Relaxed surfaces of CoMn2Fe2 (R-3m)

Miller indices refer to the conventional cell with roughly a = 4.1 Å, c = 12.5 Å. A slab's termination, or an adsorbate's site, needn't be the most stable one. Unless it was free, the lattice is the bulk crystal's, which may come from another functional.

A (0001) slab (3 Co, 6 Fe and 6 Mn atoms, net moment 44.5 μB), relaxed in r2SCAN with the first 5 atoms held:
15
Lattice="4.1616 0 0 -2.0808 3.6041 0 0 0 26.057" pbc="T T F"
Mn 0 2.403 11.364
Mn 0 0 12.103
Fe 2.081 1.201 13
Co 0 2.403 13.846
Fe 0 0 14.693
Mn 0 0 7.1
Mn 2.081 1.201 8.047
Fe 0 2.403 8.747
Co 0 0 9.599
Fe 2.081 1.201 10.541
Mn 2.081 1.201 15.557
Mn 0 2.403 16.303
Fe 0 0 17.394
Co 2.081 1.201 18.001
Fe 0 2.403 18.738

A (11-20) slab (5 Co, 10 Fe and 10 Mn atoms, net moment 75.3 μB), relaxed in r2SCAN:
25
Lattice="4.8599 0 0 1.2963 6.2656 0 0 0 22.6033" pbc="T T F"
Mn 2.096 1.297 6.855
Mn 4.06 4.968 6.855
Fe 4.422 2.425 7.261
Fe 1.735 3.84 7.261
Co 0 0 7.405
Fe 3.505 0.669 9.206
Mn 0.981 1.876 9.178
Co 3.078 3.133 9.245
Mn 5.175 4.39 9.178
Fe 2.652 5.596 9.206
Co 0 0 11.302
Mn 2.146 1.235 11.302
Fe 4.433 2.48 11.302
Fe 1.723 3.785 11.302
Mn 4.011 5.031 11.302
Fe 3.505 0.669 13.398
Mn 0.981 1.876 13.425
Co 3.078 3.133 13.358
Mn 5.175 4.39 13.425
Fe 2.652 5.596 13.398
Co 0 0 15.198
Fe 4.422 2.425 15.342
Fe 1.735 3.84 15.342
Mn 2.096 1.297 15.749
Mn 4.06 4.968 15.749

A (01-12) slab (4 Co, 8 Fe and 8 Mn atoms, net moment 60.3 μB), relaxed in r2SCAN:
20
Lattice="4.1616 0 0 0 4.8599 0 0 0 26.1323" pbc="T T F"
Mn 0 4.226 7.019
Fe 2.081 2.496 7.786
Co 0 1.32 8.488
Fe 2.081 0.012 8.757
Mn 0 3.515 9.485
Mn 2.081 2.192 10.275
Fe 0 0.816 10.908
Co 2.081 4.371 11.496
Fe 0 3.061 12.059
Mn 2.081 1.685 12.719
Mn 0 0.422 13.414
Fe 2.081 3.906 14.074
Co 0 2.596 14.637
Fe 2.081 1.291 15.224
Mn 0 4.775 15.858
Mn 2.081 3.451 16.648
Fe 0 2.095 17.376
Co 2.081 0.787 17.645
Fe 0 4.47 18.346
Mn 2.081 2.741 19.113

A (01-15) slab (5 Co, 10 Fe and 10 Mn atoms, net moment 75.1 μB), relaxed in r2SCAN:
25
Lattice="4.1616 0 0 2.0808 7.3435 0 0 0 22.6598" pbc="T T F"
Mn 4.162 1.673 6.815
Mn 2.081 0.039 7.144
Co 4.162 4.296 7.343
Fe 2.081 5.717 7.263
Fe 2.081 3.001 7.434
Fe 4.162 0.044 9.121
Fe 4.162 2.916 9.24
Mn 4.162 5.863 9.18
Co 2.081 1.414 9.272
Mn 2.081 4.449 9.386
Mn 4.162 1.457 11.322
Mn 2.081 2.885 11.338
Fe 4.162 4.394 11.324
Co 2.081 5.843 11.33
Fe 4.162 7.291 11.336
Mn 2.081 7.237 13.273
Fe 2.081 1.427 13.42
Co 4.162 2.929 13.388
Fe 2.081 4.298 13.538
Mn 4.162 5.823 13.48
Fe 4.162 1.342 15.226
Co 2.081 0.047 15.317
Fe 2.081 5.969 15.397
Mn 4.162 4.303 15.516
Mn 2.081 2.67 15.845

A (20-25) slab (8 Co, 16 Fe and 16 Mn atoms, net moment 121.1 μB), relaxed in r2SCAN:
40
Lattice="4.1616 0 0 -2.0808 10.3665 0 0 0 24.6222" pbc="T T F"
Mn 0 8.175 6.911
Mn 0 4.061 6.976
Fe 0 0.045 7.259
Fe 2.081 1.937 7.383
Co 2.081 6.312 7.387
Co 0 2.082 8.623
Mn 2.081 4.179 8.574
Fe 0 6.169 8.596
Fe 2.081 8.301 8.584
Mn 0 10.158 8.635
Mn 0 0.038 10.069
Fe 2.081 2.042 10.089
Fe 0 4.132 10.117
Mn 2.081 6.195 10.11
Co 0 8.27 10.16
Mn 0 6.248 11.547
Mn 0 2.023 11.601
Co 2.081 4.142 11.551
Fe 2.081 8.285 11.577
Fe 0 10.359 11.565
Mn 2.081 2.116 13.021
Fe 2.081 6.221 13.046
Fe 0 4.146 13.057
Mn 0 8.258 13.075
Co 2.081 10.364 13.071
Fe 2.081 0.007 14.505
Fe 0 2.097 14.534
Co 0 6.235 14.462
Mn 2.081 8.311 14.513
Mn 2.081 4.101 14.553
Co 2.081 2.057 15.999
Mn 0 4.348 15.987
Fe 2.081 6.205 16.038
Fe 0 8.336 16.026
Mn 2.081 10.326 16.048
Fe 0 2.203 17.24
Co 2.081 8.193 17.235
Fe 2.081 4.094 17.363
Mn 2.081 0.078 17.646
Mn 0 6.331 17.711

A (10-11) slab (3 Co, 6 Fe and 6 Mn atoms, net moment 45.9 μB), relaxed in r2SCAN:
15
Lattice="4.1616 0 0 -2.0808 4.3919 0 0 0 23.9874" pbc="T T F"
Fe 2.081 0.342 7.399
Mn 0 2.217 7.6
Co 2.081 4.385 8.607
Mn 2.081 1.994 9.208
Fe 0 3.821 9.832
Fe 0 1.466 10.646
Mn 2.081 3.36 11.295
Co 2.081 0.986 11.994
Mn 0 3.004 12.692
Fe 0 0.506 13.341
Fe 2.081 2.542 14.155
Mn 0 4.37 14.78
Co 0 1.978 15.381
Mn 2.081 4.146 16.388
Fe 2.081 1.63 16.588

A (01-18) slab (8 Co, 16 Fe and 16 Mn atoms, net moment 121.4 μB), relaxed in r2SCAN:
40
Lattice="4.1616 0 0 0 10.4983 0 0 0 25.689" pbc="T T F"
Mn 0 0.688 7.305
Fe 2.081 2.488 7.612
Co 0 3.732 7.91
Fe 2.081 5.206 8.1
Mn 2.081 8.719 8.106
Mn 0 6.929 8.298
Co 2.081 0.567 9.176
Fe 0 9.64 9.281
Fe 0 2.016 9.514
Mn 2.081 3.508 9.851
Mn 0 5 9.988
Fe 2.081 6.554 10.178
Co 0 7.776 10.698
Fe 2.081 9.253 10.92
Mn 0 0.245 11.423
Mn 2.081 1.62 11.483
Fe 0 3.105 11.804
Co 2.081 4.51 12.07
Fe 0 5.922 12.41
Mn 2.081 7.395 12.677
Mn 0 8.803 13.012
Fe 2.081 10.276 13.279
Co 0 1.19 13.619
Fe 2.081 2.595 13.885
Mn 0 4.08 14.206
Mn 2.081 5.455 14.266
Fe 0 6.945 14.769
Co 2.081 8.422 14.991
Fe 0 9.644 15.511
Mn 2.081 0.7 15.701
Mn 0 2.192 15.838
Fe 2.081 3.683 16.175
Fe 2.081 6.558 16.408
Co 0 5.133 16.513
Mn 2.081 9.269 17.391
Fe 0 0.493 17.589
Mn 0 7.479 17.583
Co 2.081 1.968 17.779
Fe 0 3.212 18.077
Mn 2.081 5.011 18.384

A (10-14) slab (5 Co, 10 Fe and 10 Mn atoms, net moment 75.3 μB), relaxed in r2SCAN with the first 9 atoms held:
25
Lattice="4.1616 0 0 0 6.3983 0 0 0 25.6622" pbc="T T F"
Fe 0 3.05 10.948
Mn 2.081 1.068 11.383
Co 0 5.414 11.899
Mn 2.081 3.361 12.415
Fe 0 1.379 12.85
Fe 2.081 5.757 13.328
Mn 0 3.775 13.763
Co 2.081 1.722 14.279
Mn 0 6.068 14.794
Co 0 0.066 7.363
Mn 2.081 4.286 7.449
Fe 0 2.332 8.245
Fe 2.081 0.323 8.577
Mn 0 4.756 8.961
Co 2.081 2.738 9.496
Mn 0 0.622 10.047
Fe 2.081 5.057 10.484
Fe 2.081 4.052 15.252
Fe 0 2.06 15.743
Mn 2.081 0.127 16.087
Co 0 4.427 16.642
Mn 2.081 2.312 17.342
Fe 0 0.344 17.554
Fe 2.081 4.852 17.851
Mn 0 3.189 18.747

A (10-10) slab (9 Co, 18 Fe and 18 Mn atoms, net moment 136.1 μB), relaxed in r2SCAN:
45
Lattice="4.1616 0 0 0 12.6733 0 0 0 23.8909" pbc="T T F"
Mn 0 10.318 6.883
Mn 0 2.668 6.964
Fe 0 5.224 7.235
Fe 0 7.772 7.395
Co 0 0.097 7.507
Mn 2.081 1.596 8.233
Mn 2.081 6.586 8.162
Fe 2.081 11.705 8.219
Fe 2.081 9.218 8.344
Co 2.081 4.132 8.394
Mn 0 10.93 9.412
Fe 0 3.372 9.48
Mn 0 5.971 9.536
Fe 0 0.841 9.626
Co 0 8.45 9.617
Mn 2.081 2.461 10.68
Fe 2.081 7.586 10.71
Mn 2.081 10.198 10.736
Fe 2.081 5.057 10.787
Co 2.081 12.664 10.78
Co 0 4.224 11.945
Mn 0 6.692 11.921
Fe 0 11.817 11.888
Mn 0 1.757 11.97
Fe 0 9.305 12.003
Fe 2.081 3.392 13.104
Co 2.081 8.458 13.111
Fe 2.081 0.863 13.181
Mn 2.081 5.988 13.211
Mn 2.081 10.925 13.155
Co 0 -0.001 14.274
Fe 0 7.608 14.264
Mn 0 2.478 14.355
Fe 0 5.077 14.411
Mn 0 10.192 14.479
Co 2.081 4.317 15.497
Fe 2.081 11.904 15.547
Mn 2.081 1.863 15.729
Mn 2.081 6.853 15.658
Fe 2.081 9.417 15.672
Co 0 8.352 16.384
Fe 0 0.677 16.496
Fe 0 3.225 16.656
Mn 0 5.781 16.927
Mn 0 10.805 17.008

A (10-17) slab (14 Co, 28 Fe and 28 Mn atoms, net moment 212.7 μB), relaxed in r2SCAN:
70
Lattice="8.3233 0 0 -2.0808 9.4109 0 0 0 25.6047" pbc="T T F"
Co -0.014 0.088 7.421
Fe -0.019 2.373 7.64
Mn 4.106 4.821 7.637
Mn 0.123 4.934 7.658
Fe 4.17 2.239 7.786
Mn -0.241 7.54 7.929
Mn 4.394 7.477 7.914
Fe 2.035 0.73 8.51
Fe 6.279 0.72 8.516
Co 2.062 3.23 8.749
Co 6.259 3.249 8.742
Fe 6.243 5.737 8.992
Mn 2.086 8.24 9.096
Fe 2.114 5.666 9.208
Mn 6.225 8.322 9.473
Mn 4.154 1.239 9.9
Mn -0.001 1.373 9.877
Fe 4.148 3.844 10.007
Fe 0.007 3.918 10.005
Co 4.184 6.44 10.269
Co -0.003 6.45 10.262
Fe 0.061 8.927 10.71
Fe 4.088 8.931 10.721
Mn 2.093 2.092 11.01
Mn 6.223 2.107 10.996
Mn 6.235 4.607 11.302
Mn 2.08 4.57 11.407
Fe 2.084 7.152 11.601
Fe 6.248 7.133 11.715
Co 0.001 0.231 12.018
Co 4.161 0.217 12.071
Fe 0.001 2.79 12.297
Fe 4.156 2.786 12.319
Mn -0.027 5.343 12.547
Mn 4.18 5.342 12.551
Mn 0.027 7.79 13.058
Mn 4.143 7.791 13.054
Fe 2.08 0.932 13.307
Fe 6.248 0.936 13.285
Co 6.243 3.505 13.534
Co 2.08 3.491 13.587
Fe 2.075 6 13.89
Fe 6.239 5.981 14.003
Mn 6.243 8.563 14.198
Mn 2.088 8.526 14.303
Mn -0.012 1.63 14.595
Mn 4.181 1.615 14.609
Fe -0.061 4.206 14.895
Fe 4.236 4.202 14.884
Co 0.003 6.683 15.343
Co 4.139 6.693 15.336
Fe -0.007 9.215 15.6
Fe 4.175 9.289 15.598
Mn 2.082 2.349 15.728
Mn 6.25 2.484 15.705
Mn 2.099 4.811 16.131
Fe 6.209 7.467 16.397
Mn 6.237 4.893 16.508
Fe 2.08 7.396 16.613
Co 0.019 0.492 16.856
Co 4.145 0.474 16.863
Fe 0.045 2.992 17.095
Fe 4.125 3.002 17.088
Mn 0.241 5.593 17.676
Mn 3.929 5.656 17.691
Fe 6.234 1.483 17.819
Mn -0.123 8.199 17.947
Fe 2.1 1.349 17.964
Mn 4.217 8.312 17.968
Co 2.094 3.635 18.184

A (11-26) slab (7 Co, 14 Fe and 14 Mn atoms, net moment 106 μB), relaxed in r2SCAN with the first 13 atoms held:
35
Lattice="6.3983 0 0 -2.7068 6.6806 0 0 0 24.3216" pbc="T T F"
Co -0.738 6.182 10.364
Mn 3.608 4.054 10.623
Fe 1.626 1.955 10.958
Fe 3.297 6.521 11.252
Mn 1.315 4.422 11.587
Co -0.738 2.294 11.846
Mn 3.608 0.166 12.106
Fe -1.081 4.747 12.44
Fe 3.297 2.632 12.735
Mn 1.315 0.533 13.069
Co 2.954 5.085 13.329
Mn 0.901 2.957 13.588
Fe 5.317 0.858 13.923
Mn 0.508 2.377 7.008
Mn 0.266 5.066 7.505
Co 4.578 0.568 7.645
Fe 4.395 2.903 8.085
Fe 2.381 0.922 8.439
Mn 4.034 5.48 8.394
Co 1.935 3.328 8.91
Mn -0.077 1.239 9.171
Fe 1.674 5.847 9.497
Fe -0.376 3.76 9.699
Mn 4.044 1.626 10.155
Fe 0.605 5.445 14.22
Mn 5.014 3.299 14.632
Co 2.956 1.223 14.755
Mn -1.903 5.783 15.037
Fe 2.637 3.605 15.407
Fe 0.638 1.608 15.692
Co 0.307 4.132 16.141
Mn 2.261 5.997 16.278
Fe -0.238 6.516 16.623
Mn 4.359 1.861 16.692
Fe 4.457 4.401 17.012

A (11-23) slab (12 Co, 24 Fe and 24 Mn atoms, net moment 181.8 μB), relaxed in r2SCAN:
60
Lattice="4.8599 0 0 -1.2963 13.9689 0 0 0 25.4799" pbc="T T F"
Co 4.791 0.049 7.473
Fe 1.184 2.114 7.652
Fe 2.951 9.184 7.723
Mn 2.793 4.146 7.781
Mn -0.326 11.199 7.76
Mn 4.004 6.538 7.997
Mn 1.004 13.448 8.11
Fe 0.459 8.674 8.645
Fe 3.566 1.65 8.679
Co 0 3.735 9.065
Co 1.751 10.751 9.114
Fe 1.29 5.842 9.37
Fe 3.154 12.788 9.408
Mn 0.947 0.946 9.787
Mn 2.696 7.958 9.759
Mn 2.142 3.207 10.071
Mn -0.927 10.197 10.077
Fe 3.536 5.365 10.347
Fe 0.478 12.317 10.49
Co 0.009 7.446 10.839
Co 3.086 0.461 10.904
Fe 4.402 2.592 11.25
Fe 1.322 9.568 11.276
Mn 0.88 4.751 11.623
Mn 2.698 11.697 11.677
Mn 2.17 6.895 11.947
Mn -0.914 13.864 11.985
Fe 1.748 2.044 12.343
Fe 3.552 9.016 12.352
Co 3.07 4.188 12.706
Co 0.008 11.144 12.774
Fe -0.474 6.317 13.128
Fe 1.33 13.288 13.137
Mn 3.992 1.469 13.495
Mn 0.908 8.438 13.533
Mn 0.38 3.635 13.803
Mn 2.198 10.581 13.857
Fe 1.756 5.765 14.204
Fe 3.536 12.741 14.23
Co 1.289 0.903 14.576
Co 3.069 7.886 14.641
Fe 2.6 3.015 14.99
Fe -0.458 9.967 15.133
Mn 4.006 5.136 15.403
Mn 0.936 12.126 15.409
Mn 3.427 0.418 15.693
Mn 0.382 7.375 15.72
Fe -0.076 2.545 16.072
Fe 1.788 9.491 16.11
Co 1.327 4.582 16.366
Co 3.079 11.598 16.415
Fe 2.619 6.658 16.835
Fe -0.487 13.682 16.801
Mn 2.074 1.884 17.37
Mn 3.934 8.795 17.483
Mn 3.404 4.134 17.72
Mn 0.285 11.187 17.698
Fe 0.127 6.149 17.757
Fe 1.894 13.219 17.828
Co 4.444 1.315 18.007

A (12-35) slab (9 Co, 18 Fe and 18 Mn atoms, net moment 136.8 μB), relaxed in r2SCAN:
45
Lattice="4.8599 0 0 1.7818 10.8655 0 0 0 23.9294" pbc="T T F"
Mn 4.173 10.337 6.984
Mn 2.631 8.23 7.072
Fe 1.143 6.163 7.221
Fe 3.675 1.703 7.441
Co 4.697 4.064 7.526
Mn 2.269 3.777 8.095
Mn 1.109 1.456 8.3
Fe 3.523 5.969 8.337
Co 4.832 8.042 8.354
Fe 6.264 10.178 8.418
Mn 2.101 7.649 9.498
Fe 3.556 9.778 9.49
Co 3.115 1.053 9.634
Fe 4.4 3.195 9.593
Mn 5.74 5.382 9.554
Mn 0.458 0.747 10.701
Fe 1.791 2.941 10.739
Co 3.04 5.099 10.772
Fe 4.373 7.253 10.784
Mn 5.763 9.451 10.804
Mn 5.215 4.745 11.915
Fe 1.743 6.889 11.903
Fe 2.631 0.364 12.027
Mn 4.019 2.507 12.015
Co 3.078 9.059 11.965
Fe 0.002 -0.001 13.146
Mn 5.253 8.667 13.126
Co 1.334 2.154 13.158
Fe 2.584 4.312 13.19
Mn 3.916 6.505 13.228
Fe 4.835 4.058 14.337
Co 1.26 6.2 14.295
Mn 3.494 1.87 14.376
Fe 2.6 8.34 14.439
Mn 4.055 10.469 14.431
Fe 4.752 7.94 15.512
Fe 0.852 1.283 15.592
Mn 3.265 5.796 15.629
Co 6.184 10.075 15.576
Mn 2.106 3.475 15.835
Co 4.538 3.189 16.403
Fe 5.559 5.549 16.489
Fe 3.231 1.089 16.708
Mn 1.984 7.781 16.946
Mn 3.525 9.888 16.857

A (1 0 -1 10) slab (9 Co, 18 Fe and 18 Mn atoms, net moment 136.6 μB), relaxed in r2SCAN:
45
Lattice="4.1616 0 0 0 12.7347 0 0 0 23.9445" pbc="T T F"
Mn 0 3.102 7.105
Mn 0 5.741 7.157
Fe 0 0.578 7.274
Fe 0 8.373 7.302
Co 0 10.987 7.418
Co 2.081 1.697 8.341
Mn 2.081 6.82 8.27
Mn 2.081 9.393 8.307
Fe 2.081 11.941 8.38
Fe 2.081 4.175 8.464
Co 0 5.043 9.546
Fe 0 2.508 9.572
Fe 0 7.574 9.564
Mn 0 10.116 9.582
Mn 0 12.665 9.656
Mn 2.081 0.849 10.722
Co 2.081 8.472 10.743
Fe 2.081 5.921 10.754
Fe 2.081 11.012 10.799
Mn 2.081 3.35 10.863
Mn 0 4.251 11.94
Fe 0 1.692 11.958
Mn 0 6.753 12.004
Fe 0 9.312 11.986
Co 0 11.869 11.972
Mn 2.081 7.654 13.081
Fe 2.081 12.727 13.145
Co 2.081 2.532 13.201
Fe 2.081 5.083 13.191
Mn 2.081 10.155 13.222
Mn 0 11.074 14.289
Mn 0 0.888 14.363
Fe 0 3.43 14.38
Co 0 5.961 14.399
Fe 0 8.497 14.373
Fe 2.081 6.829 15.481
Mn 2.081 1.611 15.638
Co 2.081 9.307 15.604
Fe 2.081 11.798 15.564
Mn 2.081 4.184 15.674
Co 0 0.018 16.527
Fe 0 2.631 16.643
Fe 0 10.426 16.67
Mn 0 5.263 16.788
Mn 0 7.903 16.839

A (02-21) slab (6 Co, 12 Fe and 12 Mn atoms, net moment 90.9 μB), relaxed in r2SCAN with the first 12 atoms held:
30
Lattice="4.1616 0 0 -2.0808 8.5339 0 0 0 24.6201" pbc="T T F"
Fe 2.081 7.019 10.344
Mn 0 1.049 10.708
Co 0 3.506 11.058
Mn 0 5.963 11.407
Fe 0 8.526 11.771
Fe 2.081 2.499 12.128
Mn 2.081 5.062 12.492
Co 2.081 7.519 12.842
Mn 0 1.442 13.191
Fe 0 4.006 13.555
Fe 0 6.512 13.912
Mn 2.081 0.542 14.276
Mn 2.081 1.306 7.045
Mn 2.081 6.648 7.627
Co 2.081 3.971 7.845
Fe 0 0.484 8.424
Fe 0 2.916 8.504
Mn 0 5.476 8.836
Co 0 7.998 9.302
Mn 2.081 1.978 9.541
Fe 2.081 4.512 10.031
Co 2.081 3.001 14.564
Mn 2.081 5.441 14.99
Fe 2.081 8.075 15.437
Fe 0 2.032 15.711
Co 0 6.985 16.202
Mn 0 4.616 16.291
Mn 2.081 0.709 16.919
Fe 2.081 3.288 16.856
Fe 2.081 6.399 17.292
